Relaxed structures from a DFT study of the 180° domain wall on (10-10) in wurtzite Al0.833Zn0.083Hf0.083N

They can include metastable forms and reference structures, such as a clean host or a free molecule. Learned potentials proposed many of the starting structures, and made any amorphous part.

The alloy with the wall at one place (Al90Hf9N108Zn9), relaxed in r2SCAN+rVV10:
216
Lattice="10.0228 0 0.0038 0 9.4813 0.0003 0.0087 1.5826 24.6893" pbc="T T T"
N 7.828 8.458 0.848
N 2.776 2.206 0.901
N 2.736 5.533 0.892
N 7.762 5.45 0.909
Al 9.787 8.551 0.927
Al 4.64 2.29 1.011
Al 9.753 2.321 0.963
Al 9.723 5.441 0.954
Al 4.621 5.467 0.958
Al 4.595 8.547 0.979
N 2.687 8.591 0.982
N 7.766 2.377 1.088
Hf 7.207 0.6 1.844
N 0.196 0.697 1.815
Al 2.158 0.718 1.825
N 0.136 3.873 1.835
Zn 2.165 3.885 1.846
N 0.249 7.01 1.848
Al 7.159 6.962 1.799
N 5.181 0.662 1.892
N 5.256 3.881 1.87
Al 7.15 3.983 1.853
Al 2.155 6.988 1.86
N 5.277 7.028 1.854
N 2.701 0.808 3.619
Al 9.73 3.918 3.644
N 7.789 4 3.637
N 2.795 6.926 3.614
N 7.748 7.033 3.599
N 7.849 0.571 3.745
Al 4.544 0.668 3.713
Al 9.8 0.66 3.694
Al 4.589 3.915 3.67
Al 4.646 7.017 3.662
Al 9.679 7.037 3.668
N 2.748 3.879 3.804
Al 7.166 5.534 4.545
N 0.177 2.302 4.569
Al 2.129 2.312 4.566
N 5.179 2.297 4.575
Hf 7.23 2.297 4.599
N 0.247 5.46 4.556
Al 2.16 5.466 4.578
N 5.273 5.451 4.592
Al 7.177 8.507 4.634
N 0.134 8.587 4.573
Zn 2.146 8.566 4.6
N 5.258 8.597 4.562
N 7.81 5.563 6.321
N 2.644 2.294 6.419
Al 4.53 2.305 6.374
Al 9.799 2.279 6.45
N 2.727 5.464 6.412
Al 4.604 5.491 6.38
Al 9.746 5.515 6.379
N 7.785 8.515 6.372
Al 4.628 8.583 6.366
Al 9.679 8.584 6.397
N 7.898 2.305 6.473
N 2.784 8.611 6.523
N 5.163 0.739 7.164
N 0.298 7.044 7.214
N 0.229 0.69 7.337
Al 2.131 0.673 7.316
N 0.205 3.907 7.333
Al 2.137 3.908 7.321
N 5.154 3.872 7.314
Al 2.154 7.049 7.331
N 5.247 7.021 7.301
Al 7.162 7.069 7.323
Zn 7.196 0.62 7.364
Hf 7.22 3.945 7.382
Hf 4.748 0.709 9.136
N 2.725 3.879 9.129
N 2.768 7.014 9.146
Al 4.669 6.976 9.137
N 7.642 6.974 9.11
Zn 9.69 7.024 9.133
N 2.708 0.725 9.156
Al 9.675 0.694 9.18
Al 4.602 3.923 9.183
Al 9.762 3.903 9.213
N 7.734 0.704 9.308
N 7.839 3.917 9.294
N 0.244 2.283 10.043
Al 7.219 8.518 10.027
Al 2.13 2.313 10.062
Al 7.227 2.331 10.084
N 5.32 2.424 10.096
N 0.292 5.391 10.133
N 5.261 5.435 10.069
Al 2.148 5.467 10.073
Al 7.18 5.492 10.129
N 5.301 8.488 10.106
Al 2.14 8.576 10.065
N 0.286 8.702 10.114
N 2.797 2.375 11.797
N 7.815 2.454 11.821
N 7.812 8.421 11.794
N 2.8 8.518 11.82
Al 4.655 2.322 11.912
Al 9.74 2.348 11.88
Al 4.638 5.447 11.883
Al 9.721 5.436 11.91
N 2.775 5.453 11.872
N 7.782 5.45 11.941
Al 9.736 8.548 11.872
Al 4.659 8.572 11.91
N 0.306 3.873 12.705
Al 7.134 3.89 12.737
Al 2.204 7.015 12.744
Al 7.144 6.997 12.735
N 5.293 10.188 12.736
Al 2.194 3.876 12.756
N 5.238 3.888 12.752
N 0.276 7.018 12.789
N 5.244 7.006 12.768
Zn 2.32 10.194 12.758
Hf 7.505 10.18 12.786
N 9.815 10.187 12.852
N 7.199 3.687 14.604
Al 5.197 3.815 14.643
N 2.521 3.859 14.608
N 2.337 7.032 14.645
N 7.237 7.155 14.624
Zn 0.388 3.814 14.703
Al 0.421 7.059 14.674
Al 5.284 7.066 14.653
Al 0.337 10.2 14.678
N 2.215 10.198 14.724
Al 5.323 10.182 14.666
N 7.243 10.182 14.803
Al 2.847 2.275 15.544
Al 2.897 5.443 15.512
Hf 7.83 5.396 15.473
N 4.855 5.466 15.536
Al 2.835 8.628 15.529
N 4.742 8.623 15.535
N 4.759 2.231 15.559
Al 7.876 2.248 15.624
N 9.827 5.557 15.616
Al 7.917 8.644 15.557
N 9.789 8.596 15.568
N 9.731 2.191 15.652
N 2.298 5.383 17.283
Al 5.328 8.647 17.343
N 2.268 8.67 17.307
N 7.259 8.734 17.316
Al 0.377 2.271 17.384
N 2.269 2.278 17.388
Al 5.348 2.279 17.376
N 7.264 2.286 17.419
N 7.229 5.278 17.414
Al 0.445 5.442 17.386
Al 5.287 5.399 17.389
Al 0.409 8.623 17.369
N 4.73 3.829 18.174
Al 2.866 3.884 18.212
Al 2.862 10.16 18.218
Al 7.907 3.78 18.342
N 9.8 3.869 18.27
Zn 2.91 7.03 18.287
N 5.076 7.043 18.273
Hf 7.746 7.035 18.314
N 9.829 7.03 18.315
N 4.775 10.183 18.294
Al 7.894 10.228 18.277
N 9.786 10.175 18.306
N 2.212 3.982 20.02
N 2.242 10.071 20.035
Al 0.31 3.907 20.085
Zn 5.415 3.886 20.086
Al 0.408 7.037 20.145
Al 0.338 10.131 20.094
Al 5.404 10.139 20.093
N 7.325 10.154 20.086
N 7.475 3.848 20.159
N 2.253 7.049 20.208
Al 5.328 7.013 20.154
N 7.27 7.036 20.265
N 4.7 5.5 20.948
Al 7.938 2.238 20.973
Hf 2.812 2.294 20.99
N 9.894 2.266 21.036
Al 7.941 5.445 21.025
Al 2.868 5.496 21.002
N 9.83 5.466 21.041
Al 2.898 8.566 21.018
N 4.802 8.61 21.032
N 9.781 8.602 21.045
N 4.817 2.152 21.075
Al 7.889 8.619 21.066
N 7.293 2.116 22.757
Zn 5.324 5.514 22.798
N 7.396 5.597 22.779
Al 0.411 8.592 22.836
N 2.288 8.628 22.827
N 7.283 8.611 22.841
Al 5.367 2.163 22.861
Al 0.355 2.295 22.893
N 2.294 5.413 22.864
Al 0.382 5.452 22.868
Al 5.368 8.591 22.873
N 2.262 2.296 22.973
Hf 7.575 3.898 23.734
N 9.744 3.861 23.749
Al 2.882 7.038 23.726
N 9.837 7.046 23.74
Al 7.908 7.091 23.718
Al 7.949 10.104 23.667
N 9.854 10.173 23.72
N 5.009 3.741 23.831
Al 2.95 3.886 23.762
N 4.781 7.118 23.795
Al 2.839 10.149 23.784
N 4.768 10.148 23.784

The alloy with the wall at one place (Al90Hf9N108Zn9), relaxed in r2SCAN+rVV10:
216
Lattice="10.0228 0 0.008 0 9.4813 -0.0008 0.019 1.5798 24.6925" pbc="T T T"
N 7.613 8.447 0.825
N 2.689 2.285 0.942
Al 9.771 2.336 0.931
N 7.805 2.42 0.883
Al 4.671 5.439 0.941
Zn 9.836 8.555 0.936
Al 4.596 2.303 0.967
N 2.807 5.447 1.015
Al 9.724 5.462 0.99
N 2.705 8.596 0.961
Al 4.625 8.575 0.975
N 7.78 5.458 1.094
Al 2.112 0.704 1.822
N 5.193 0.721 1.828
Hf 7.248 0.662 1.763
N 5.265 3.848 1.839
N 0.271 3.885 1.826
Al 2.172 3.883 1.817
Al 7.144 3.901 1.838
N 0.202 0.806 1.881
N 0.306 6.922 1.923
Al 2.177 7.002 1.855
N 5.239 7.002 1.853
Al 7.131 7.004 1.894
N 2.727 0.624 3.585
N 2.754 3.929 3.588
Al 4.613 3.881 3.644
Al 9.73 3.898 3.647
N 7.798 3.975 3.604
N 7.834 0.552 3.72
Al 4.588 0.673 3.674
Al 9.764 0.684 3.694
N 2.75 7.02 3.696
Al 4.646 7.02 3.668
N 7.777 7.025 3.686
Al 9.693 7.014 3.678
N 5.297 8.595 4.433
Al 2.163 5.414 4.508
Al 2.149 8.617 4.518
Zn 2.134 2.284 4.573
N 5.207 2.29 4.555
Hf 7.283 2.293 4.62
N 10.009 2.305 4.605
N 0.25 5.441 4.601
N 5.275 5.433 4.558
Al 7.168 5.483 4.556
Al 7.142 8.523 4.623
N 0.238 8.585 4.584
N 2.804 5.313 6.306
N 2.644 8.715 6.323
Al 4.628 2.265 6.429
Al 4.718 5.378 6.371
N 7.746 5.417 6.373
Al 9.657 5.408 6.394
Zn 4.702 8.642 6.371
N 7.754 8.578 6.444
Al 9.673 8.618 6.4
N 2.757 2.28 6.503
Al 9.729 2.303 6.457
N 7.826 2.318 6.559
N 0.226 0.702 7.299
Al 2.142 0.741 7.308
Al 7.157 0.718 7.317
N 5.342 0.791 7.255
Al 2.167 3.821 7.306
N 5.274 3.845 7.308
N 0.26 3.888 7.336
N 0.201 7.002 7.317
Hf 2.272 7.019 7.282
Al 7.117 6.974 7.268
Al 7.161 3.881 7.355
N 5.213 6.901 7.37
N 2.586 0.676 9.136
Zn 4.623 0.737 9.116
N 7.837 0.843 9.082
Al 9.751 0.754 9.131
Al 4.648 3.834 9.123
N 2.755 3.877 9.117
N 7.797 3.877 9.125
N 7.794 6.868 9.074
Al 9.696 3.869 9.168
Al 4.683 6.991 9.178
Al 9.701 6.954 9.164
N 2.78 7.022 9.269
N 0.227 2.306 10.025
Al 2.175 2.287 10.004
Al 7.168 2.345 10.004
N 5.206 5.411 10.02
Al 7.106 5.356 9.961
Hf 7.303 8.623 10.011
N 5.287 2.386 10.072
N 0.288 5.431 10.057
Al 2.225 5.401 10.076
N 5.282 8.498 10.096
N 0.091 8.585 10.054
Al 2.156 8.621 10.055
N 7.221 5.288 11.833
Al 0.386 2.298 11.927
Al 5.355 2.284 11.924
N 7.325 2.276 11.895
N 2.258 2.376 11.852
Al 5.259 5.371 11.906
N 2.264 8.515 11.883
Al 0.437 5.393 11.953
N 2.341 5.421 11.961
Al 0.401 8.62 11.966
Al 5.255 8.623 11.969
N 7.28 8.687 12.055
Al 2.869 3.815 12.834
N 4.775 3.834 12.84
Al 7.895 3.795 12.782
N 9.776 3.87 12.823
Hf 7.84 6.916 12.818
Al 2.869 7.024 12.812
N 4.823 6.993 12.816
Zn 2.86 10.215 12.813
N 4.889 10.201 12.815
N 9.801 10.188 12.849
Al 7.908 10.286 12.83
N 9.871 6.995 12.851
N 2.226 3.753 14.584
Al 0.377 3.857 14.644
Al 5.379 3.859 14.635
N 7.31 3.865 14.586
N 2.321 7.12 14.599
Al 5.322 10.242 14.612
N 7.263 10.31 14.616
N 7.196 6.884 14.721
Al 0.479 6.99 14.688
Al 5.248 6.962 14.673
Al 0.438 10.221 14.652
N 2.28 10.195 14.771
Al 7.895 2.363 15.527
N 4.885 5.394 15.542
N 9.796 5.453 15.548
Al 2.885 8.631 15.538
N 4.843 8.625 15.519
Al 2.86 2.299 15.553
N 4.779 2.298 15.553
N 9.783 2.274 15.559
Al 7.887 5.344 15.619
Zn 2.866 5.39 15.568
Hf 7.822 8.606 15.579
N 9.869 8.599 15.583
N 7.228 2.387 17.304
Al 5.38 5.405 17.328
Al 0.424 2.338 17.353
N 2.321 2.305 17.39
Al 5.314 2.336 17.36
Al 0.393 5.426 17.389
N 7.257 5.373 17.357
Al 0.486 8.592 17.405
N 2.374 8.623 17.388
Al 5.247 8.621 17.364
N 2.253 5.414 17.485
N 7.147 8.609 17.455
N 9.748 3.853 18.17
N 4.73 7.005 18.161
Al 2.877 3.879 18.322
N 4.797 3.875 18.307
Al 7.893 3.91 18.29
Zn 7.976 6.937 18.347
Al 2.807 6.987 18.267
N 9.975 7.044 18.296
Al 2.874 10.224 18.303
N 4.819 10.215 18.324
N 9.912 10.192 18.287
Hf 7.86 10.252 18.351
N 2.419 3.835 20.122
Al 5.36 3.816 20.127
N 7.287 3.841 20.099
Zn 0.395 3.858 20.092
Al 0.421 7.019 20.118
N 2.389 7.032 20.146
Hf 5.292 7.023 20.134
N 2.315 10.211 20.113
Al 0.423 10.214 20.159
Al 5.32 10.243 20.186
N 7.311 7.033 20.275
N 7.228 10.213 20.263
Al 2.825 5.384 21.05
Al 7.953 5.394 20.994
Al 7.955 8.629 21.04
N 9.841 8.61 20.994
N 9.755 2.201 21.069
Al 2.885 2.304 21.051
N 4.801 2.293 21.086
Al 7.898 2.325 21.1
N 4.758 5.335 21.114
N 9.801 5.546 21.071
Al 2.818 8.649 21.061
N 4.729 8.718 21.118
Al 0.394 2.275 22.824
N 7.277 5.269 22.757
Al 0.383 5.444 22.834
N 2.254 5.355 22.815
Al 0.376 8.624 22.842
N 2.245 8.699 22.814
N 7.27 8.764 22.761
N 2.288 2.281 22.856
Al 5.371 2.285 22.912
N 7.275 2.299 22.904
Al 5.37 5.356 22.9
Al 5.364 8.688 22.911
N 9.81 10.194 23.638
Al 7.954 3.835 23.694
Al 2.833 3.853 23.734
N 9.846 3.856 23.725
Al 7.954 10.216 23.688
N 4.772 3.843 23.783
Zn 2.688 7.028 23.752
N 5.258 7.019 23.804
Hf 7.634 7.025 23.757
N 9.792 7.034 23.759
Al 2.827 10.193 23.753
N 4.766 10.206 23.782

The alloy with the wall at one place (Al90Hf9N108Zn9), relaxed in r2SCAN+rVV10:
216
Lattice="10.0229 0 0 0 9.4813 0 0.0386 1.5778 24.6926" pbc="T T T"
N 7.616 8.446 0.824
N 2.691 2.283 0.94
Al 9.773 2.334 0.927
N 7.808 2.418 0.882
Al 4.673 5.437 0.935
Zn 9.839 8.554 0.93
Al 4.598 2.302 0.962
N 2.809 5.446 1.015
Al 9.726 5.46 0.987
N 2.708 8.595 0.961
Al 4.628 8.574 0.972
N 7.783 5.454 1.094
Al 2.114 0.703 1.821
N 5.197 0.721 1.821
Hf 7.252 0.66 1.763
N 5.269 3.846 1.831
N 0.272 3.883 1.833
Al 2.173 3.881 1.816
Al 7.148 3.897 1.839
N 5.242 7 1.846
N 0.203 0.804 1.887
N 0.31 6.921 1.926
Al 2.18 7.001 1.856
Al 7.135 7.002 1.89
N 2.731 0.623 3.583
N 2.755 3.926 3.585
Al 4.615 3.877 3.631
N 7.803 3.967 3.607
N 7.84 0.553 3.721
Al 4.593 0.674 3.664
Al 9.77 0.682 3.697
Al 9.736 3.893 3.653
N 2.756 7.019 3.701
Al 4.652 7.015 3.659
N 7.785 7.02 3.68
Al 9.7 7.012 3.677
N 5.315 8.591 4.411
N 5.209 2.291 4.543
Al 2.154 5.411 4.505
N 5.287 5.427 4.545
Al 2.145 8.618 4.518
Zn 2.134 2.283 4.573
Hf 7.285 2.288 4.625
N 10.016 2.299 4.613
N 0.246 5.441 4.609
Al 7.183 5.479 4.553
Al 7.162 8.519 4.614
N 0.239 8.582 4.597
N 2.801 5.284 6.287
Al 4.7 5.335 6.34
N 2.653 8.742 6.314
Zn 4.691 8.664 6.318
Al 4.624 2.275 6.421
N 7.757 5.435 6.383
Al 9.685 5.439 6.419
N 7.767 8.559 6.443
Al 9.708 8.592 6.431
N 2.767 2.286 6.513
Al 9.725 2.289 6.474
N 7.835 2.306 6.566
N 5.331 0.786 7.192
Al 7.051 6.979 7.22
N 0.239 0.696 7.321
Al 2.173 0.747 7.302
Al 7.155 0.699 7.291
Al 2.168 3.824 7.285
N 5.281 3.84 7.276
N 0.24 3.883 7.317
Al 7.185 3.881 7.324
N 5.075 6.897 7.325
N 0.297 7.002 7.329
Hf 2.466 7.025 7.292
N 7.451 0.81 9.11
N 7.214 6.877 9.097
Al 0.355 0.724 9.21
N 2.283 0.685 9.22
Zn 5.199 0.741 9.153
Al 5.332 3.834 9.191
Al 0.367 3.867 9.21
N 2.268 3.894 9.186
N 7.279 3.852 9.182
Al 5.267 6.942 9.204
Al 0.4 6.997 9.233
N 2.314 7.01 9.341
Al 7.904 2.331 10.049
Al 7.88 5.368 10.005
Hf 7.776 8.607 10.019
Al 2.858 2.303 10.085
N 9.797 2.304 10.088
N 4.726 2.38 10.141
Al 2.868 5.389 10.146
N 4.748 5.393 10.096
N 9.782 5.447 10.105
N 4.822 8.493 10.139
Al 2.911 8.63 10.143
N 9.84 8.582 10.107
N 2.224 2.382 11.835
N 7.226 5.312 11.795
Al 0.382 2.303 11.905
Al 5.361 2.284 11.889
N 7.3 2.292 11.854
Al 0.422 5.401 11.916
N 2.305 5.425 11.95
Al 5.296 5.373 11.895
N 2.3 8.526 11.888
Al 0.458 8.629 11.939
Al 5.27 8.631 11.948
N 7.229 8.697 12
Al 2.857 3.818 12.838
N 4.78 3.838 12.836
Al 7.878 3.808 12.784
N 9.766 3.876 12.809
Hf 7.828 6.944 12.814
Al 2.876 7.021 12.827
N 4.84 6.99 12.824
N 9.867 7.014 12.829
Zn 2.865 10.235 12.835
N 4.899 10.211 12.813
N 9.791 10.184 12.823
Al 7.88 10.288 12.814
N 2.222 3.756 14.585
Al 0.37 3.862 14.633
Al 5.368 3.861 14.631
N 7.302 3.869 14.582
N 2.316 7.121 14.605
Al 0.427 10.224 14.639
Al 5.318 10.247 14.608
N 7.262 10.312 14.605
N 7.198 6.892 14.719
Al 0.471 6.994 14.676
Al 5.247 6.965 14.674
N 2.27 10.2 14.775
N 9.778 2.278 15.544
Al 7.892 2.367 15.521
N 4.883 5.397 15.545
N 9.793 5.457 15.536
Al 2.882 8.634 15.539
N 4.84 8.63 15.52
Al 2.856 2.302 15.555
N 4.774 2.3 15.554
Al 7.885 5.349 15.615
Zn 2.864 5.393 15.571
Hf 7.821 8.613 15.582
N 9.865 8.603 15.573
Al 0.421 2.341 17.348
N 7.226 2.389 17.298
Al 5.379 5.407 17.328
N 2.317 2.308 17.39
Al 5.311 2.338 17.358
Al 0.391 5.429 17.385
N 7.256 5.376 17.354
Al 0.484 8.595 17.402
N 2.372 8.625 17.388
Al 5.244 8.625 17.364
N 2.251 5.416 17.485
N 7.145 8.614 17.457
N 9.746 3.855 18.159
N 4.728 7.008 18.161
Al 2.876 3.881 18.322
N 4.796 3.878 18.307
Al 7.892 3.912 18.286
Zn 7.975 6.939 18.345
Al 2.805 6.99 18.267
N 9.973 7.047 18.286
Al 2.872 10.226 18.303
N 4.817 10.219 18.324
N 9.91 10.195 18.277
Hf 7.859 10.257 18.351
N 2.418 3.837 20.122
Al 5.36 3.817 20.126
N 7.287 3.841 20.096
Zn 0.394 3.859 20.089
Al 0.42 7.021 20.117
N 2.388 7.033 20.145
Hf 5.292 7.025 20.132
N 2.314 10.212 20.113
Al 0.422 10.215 20.158
Al 5.32 10.245 20.185
N 7.311 7.034 20.274
N 7.228 10.215 20.263
Al 2.885 2.305 21.05
Al 2.825 5.385 21.049
Al 7.954 5.394 20.992
Al 7.955 8.63 21.038
N 9.841 8.611 20.985
N 9.755 2.202 21.061
N 4.801 2.294 21.085
Al 7.898 2.326 21.099
N 4.759 5.336 21.112
N 9.802 5.547 21.062
Al 2.818 8.649 21.06
N 4.729 8.719 21.116
Al 0.395 2.275 22.824
N 7.279 5.269 22.756
Al 0.384 5.444 22.835
N 2.255 5.356 22.814
Al 0.377 8.624 22.843
N 2.245 8.699 22.813
N 7.272 8.763 22.761
N 2.289 2.28 22.855
Al 5.372 2.285 22.91
N 7.276 2.299 22.903
Al 5.372 5.356 22.898
Al 5.366 8.687 22.909
N 9.812 10.194 23.63
Al 7.956 3.835 23.694
Al 2.833 3.853 23.732
N 9.849 3.856 23.719
Al 7.956 10.216 23.688
N 4.772 3.843 23.779
Zn 2.686 7.028 23.752
N 5.26 7.019 23.8
Hf 7.637 7.024 23.756
N 9.794 7.034 23.753
Al 2.828 10.193 23.752
N 4.767 10.206 23.779

The alloy with the wall at one place (Al90Hf9N108Zn9), relaxed in r2SCAN+rVV10:
216
Lattice="10.0229 0 0 0 9.4813 0 0.0386 1.5778 24.6926" pbc="T T T"
N 7.625 8.448 0.827
N 2.703 2.286 0.947
Al 9.783 2.337 0.926
N 7.817 2.422 0.885
Al 4.685 5.441 0.946
Zn 9.849 8.556 0.931
Al 4.609 2.305 0.971
N 2.821 5.448 1.021
Al 9.736 5.463 0.985
N 2.718 8.597 0.967
Al 4.638 8.576 0.98
N 7.793 5.459 1.098
Al 2.127 0.705 1.827
N 5.207 0.722 1.834
Hf 7.261 0.663 1.765
N 5.279 3.849 1.845
N 0.284 3.887 1.829
Al 2.186 3.884 1.823
Al 7.157 3.902 1.841
N 0.216 0.807 1.883
N 0.319 6.923 1.927
Al 2.19 7.003 1.861
N 5.253 7.004 1.859
Al 7.145 7.005 1.897
N 2.741 0.625 3.591
N 2.768 3.929 3.594
Al 4.627 3.882 3.65
Al 9.745 3.899 3.642
N 7.813 3.977 3.608
N 7.848 0.552 3.722
Al 4.602 0.674 3.68
Al 9.779 0.685 3.687
N 2.764 7.021 3.703
Al 4.66 7.021 3.674
N 7.792 7.026 3.689
Al 9.707 7.015 3.673
N 5.31 8.595 4.441
Al 2.179 5.415 4.515
Al 2.166 8.619 4.527
Zn 2.152 2.285 4.581
N 5.222 2.291 4.564
Hf 7.298 2.294 4.621
N 10.026 2.305 4.598
N 0.265 5.442 4.605
N 5.29 5.434 4.566
Al 7.183 5.485 4.561
Al 7.157 8.524 4.626
N 0.254 8.586 4.587
N 2.82 5.313 6.312
N 2.661 8.718 6.332
Al 4.646 2.264 6.438
Al 9.746 2.302 6.447
Al 4.732 5.378 6.378
N 7.762 5.42 6.379
Al 9.673 5.408 6.389
Zn 4.717 8.642 6.38
N 7.769 8.58 6.444
Al 9.688 8.62 6.392
N 2.776 2.28 6.511
N 7.842 2.32 6.559
N 0.242 0.704 7.303
Al 2.159 0.742 7.321
Al 7.181 0.72 7.321
N 5.363 0.789 7.265
Al 2.192 3.821 7.318
N 5.289 3.848 7.321
N 0.28 3.884 7.334
N 0.214 7.005 7.315
Hf 2.288 7.019 7.29
Al 7.133 6.977 7.275
Al 7.176 3.882 7.358
N 5.228 6.896 7.387
Zn 4.627 0.743 9.111
N 7.864 0.837 9.086
Al 9.788 0.751 9.128
Al 4.678 3.839 9.139
N 2.768 3.884 9.131
N 7.811 3.873 9.119
Al 9.716 3.86 9.145
N 7.805 6.895 9.082
Al 9.717 6.972 9.146
N 2.586 0.679 9.153
Al 4.691 6.97 9.193
N 2.778 7.011 9.275
Al 2.179 2.289 10.046
Al 7.184 2.345 10.026
Al 7.155 5.356 9.997
Hf 7.253 8.637 10.01
N 0.262 2.311 10.069
N 5.329 2.381 10.096
N 0.29 5.432 10.052
Al 2.191 5.399 10.102
N 5.264 5.411 10.089
N 5.263 8.491 10.129
N 0.169 8.584 10.063
Al 2.143 8.623 10.093
Al 4.668 2.308 11.841
N 7.793 2.287 11.832
N 2.815 2.389 11.788
N 7.837 5.288 11.763
N 2.742 8.511 11.84
Al 9.704 2.273 11.897
N 2.741 5.426 11.912
Al 4.63 5.386 11.894
Al 9.752 5.378 11.859
Al 4.595 8.608 11.892
Al 9.788 8.652 11.939
N 7.849 8.718 11.971
Al 7.197 3.798 12.733
N 5.253 10.184 12.723
N 0.24 3.847 12.763
Al 2.181 3.82 12.77
N 5.285 3.859 12.773
Hf 7.28 6.944 12.767
N 0.143 6.995 12.787
Al 2.178 7.016 12.764
N 5.218 6.999 12.784
N 0.142 10.208 12.827
Zn 2.267 10.229 12.759
Al 7.17 10.293 12.751
N 2.245 3.76 14.622
N 7.33 3.878 14.612
N 2.296 7.119 14.614
Al 5.258 10.242 14.622
N 7.216 10.325 14.623
Al 0.374 3.857 14.675
Al 5.371 3.87 14.663
Al 0.429 6.991 14.703
Al 5.214 6.975 14.703
Al 0.458 10.23 14.664
N 7.231 6.9 14.762
N 2.324 10.205 14.792
Al 7.905 2.364 15.507
N 4.873 5.405 15.548
Al 2.869 8.622 15.541
N 4.815 8.626 15.517
Al 2.87 2.312 15.565
N 4.775 2.309 15.553
N 9.786 2.27 15.561
Zn 2.855 5.402 15.568
Al 7.905 5.352 15.623
N 9.796 5.45 15.557
Hf 7.847 8.639 15.557
N 9.884 8.614 15.586
N 7.237 2.386 17.297
Al 5.386 5.409 17.335
Al 0.429 2.339 17.364
N 2.325 2.308 17.4
Al 5.325 2.338 17.362
Al 0.4 5.428 17.402
N 7.259 5.372 17.36
Al 0.491 8.594 17.416
N 2.376 8.623 17.396
Al 5.256 8.625 17.362
N 7.156 8.615 17.434
N 2.259 5.418 17.494
N 9.754 3.854 18.17
N 4.738 7.011 18.161
Al 2.883 3.881 18.328
N 4.804 3.876 18.308
Al 7.898 3.909 18.288
Zn 7.976 6.943 18.339
Al 2.813 6.991 18.274
N 9.977 7.047 18.295
Al 2.88 10.225 18.306
N 4.827 10.217 18.322
N 9.917 10.194 18.287
Hf 7.865 10.252 18.348
N 2.428 3.838 20.129
Al 5.369 3.818 20.13
N 7.295 3.841 20.1
Zn 0.403 3.86 20.098
Al 0.427 7.021 20.123
Hf 5.301 7.026 20.135
N 2.324 10.212 20.118
N 2.397 7.034 20.152
Al 0.43 10.216 20.164
Al 5.329 10.245 20.187
N 7.319 7.036 20.275
N 7.236 10.214 20.262
Al 7.962 5.395 20.994
Al 7.964 8.631 21.041
N 9.85 8.612 20.991
N 9.764 2.203 21.067
Al 2.894 2.306 21.055
N 4.81 2.294 21.089
Al 7.907 2.326 21.101
N 4.768 5.338 21.116
Al 2.835 5.386 21.055
N 9.81 5.548 21.068
Al 2.827 8.65 21.066
N 4.738 8.72 21.121
Al 0.405 2.276 22.829
N 7.288 5.271 22.759
Al 0.394 5.445 22.838
N 2.265 5.357 22.82
Al 0.387 8.626 22.847
N 2.256 8.701 22.82
N 7.281 8.765 22.764
N 2.299 2.282 22.862
Al 5.382 2.286 22.915
N 7.285 2.3 22.906
Al 5.381 5.358 22.903
Al 5.375 8.689 22.914
N 9.821 10.196 23.634
Al 7.965 3.837 23.696
Al 2.845 3.854 23.738
N 9.858 3.858 23.721
Al 7.965 10.218 23.691
N 4.784 3.845 23.787
Zn 2.698 7.029 23.758
N 5.27 7.021 23.808
Hf 7.646 7.027 23.759
N 9.804 7.035 23.755
Al 2.839 10.195 23.758
N 4.777 10.208 23.786
